Relaxed structures: Pbca PdSe2(001) on I-42d MgGeP2(001)

1 cell of PdSe2(001) on 1 of MgGeP2(001), with [010] along [100]; the film is strained by −0.5% and −2.6% in the plane and +3.2% along its normal. The learned potential PET-MAD placed the film on the substrate, for up to three pairs of terminations. DFT then relaxed up to 6 Å on each side of the interface, with the rest of the substrate held and the rest of the film rigid, and the same atoms of each slab alone.

The interface (7 Ge, 7 Mg, 14 P, 12 Pd and 24 Se atoms), relaxed in r2SCAN+rVV10:
64
Lattice="5.7457 0 0 0 5.7457 0 0 0 56" pbc="T T F"
P 1.785 5.027 7.513
Mg 2.581 3.058 8.803
Ge 0.434 5.415 9.156
P 4.481 4.212 10.191
P 1.267 1.479 10.296
Mg 2.942 0.008 11.54
Ge 5.731 2.866 11.654
P 1.465 4.161 12.904
P 4.308 1.596 12.953
Mg 0 0 14.254
Ge 2.873 2.873 14.254
P 1.61 1.436 15.577
P 4.136 4.309 15.577
Ge 2.873 0 16.901
Mg 0 2.873 16.901
P 4.309 1.263 18.224
P 1.436 4.483 18.224
Ge 0 0 19.548
Mg 2.873 2.873 19.548
P 1.317 1.4 20.901
P 4.444 4.326 20.856
Ge 5.713 2.854 22.124
Mg 2.904 5.72 22.352
P 4.264 1.73 23.537
P 1.129 4.263 23.645
Ge 3.536 3.707 24.557
Mg 0.16 0.589 25.147
P 1.482 2.993 25.411
Se 1.795 4.948 27.09
Se 4.632 3.424 27.277
Pd 5.352 5.662 27.941
Pd 2.477 2.818 28.163
Se 3.173 0.611 28.841
Se 0.248 2.125 28.8
Se 3.069 3.575 31.12
Se 0.204 5.173 31.127
Pd 2.408 0.067 31.875
Pd 5.281 2.944 31.875
Se 4.624 0.691 32.638
Se 1.756 2.304 32.636
Se 4.618 3.569 35.101
Se 1.749 5.183 35.106
Pd 5.275 0.073 35.869
Pd 2.405 2.946 35.868
Se 3.055 0.71 36.632
Se 0.188 2.325 36.635
Se 3.061 3.578 39.102
Se 0.195 5.193 39.096
Pd 2.408 0.067 39.865
Pd 5.281 2.944 39.866
Se 4.624 0.691 40.628
Se 1.756 2.304 40.627
Se 4.618 3.569 43.092
Se 1.749 5.183 43.097
Pd 5.275 0.073 43.86
Pd 2.405 2.946 43.859
Se 3.058 0.704 44.606
Se 0.185 2.313 44.606
Se 3.119 3.571 46.992
Se 0.245 5.18 46.992
Pd 2.473 0.089 47.69
Pd 5.347 2.915 47.692
Se 4.676 0.689 48.501
Se 1.805 2.316 48.504

The strained slab of Pbca PdSe2(001) alone (12 Pd and 24 Se atoms), relaxed in r2SCAN+rVV10:
36
Lattice="5.7457 0 0 0 5.7457 0 0 0 34.56" pbc="T T F"
Se 4.581 3.555 6.616
Se 1.708 5.158 6.616
Pd 5.26 0.026 7.426
Pd 2.387 2.942 7.427
Se 3.039 0.681 8.127
Se 0.166 2.288 8.128
Se 2.987 3.558 10.537
Se 0.114 5.162 10.535
Pd 2.322 0.051 11.29
Pd 5.195 2.928 11.29
Se 4.537 0.675 12.053
Se 1.67 2.288 12.051
Se 4.531 3.553 14.516
Se 1.662 5.167 14.521
Pd 5.188 0.057 15.284
Pd 2.318 2.929 15.283
Se 2.968 0.694 16.047
Se 0.102 2.309 16.05
Se 2.975 3.562 18.517
Se 0.108 5.177 18.511
Pd 2.322 0.051 19.28
Pd 5.195 2.928 19.281
Se 4.537 0.675 20.044
Se 1.67 2.288 20.042
Se 4.531 3.553 22.507
Se 1.662 5.167 22.512
Pd 5.188 0.057 23.275
Pd 2.318 2.929 23.274
Se 2.972 0.688 24.021
Se 0.099 2.297 24.021
Se 3.032 3.555 26.407
Se 0.159 5.164 26.407
Pd 2.386 0.073 27.105
Pd 5.261 2.899 27.107
Se 4.59 0.673 27.916
Se 1.719 2.3 27.919
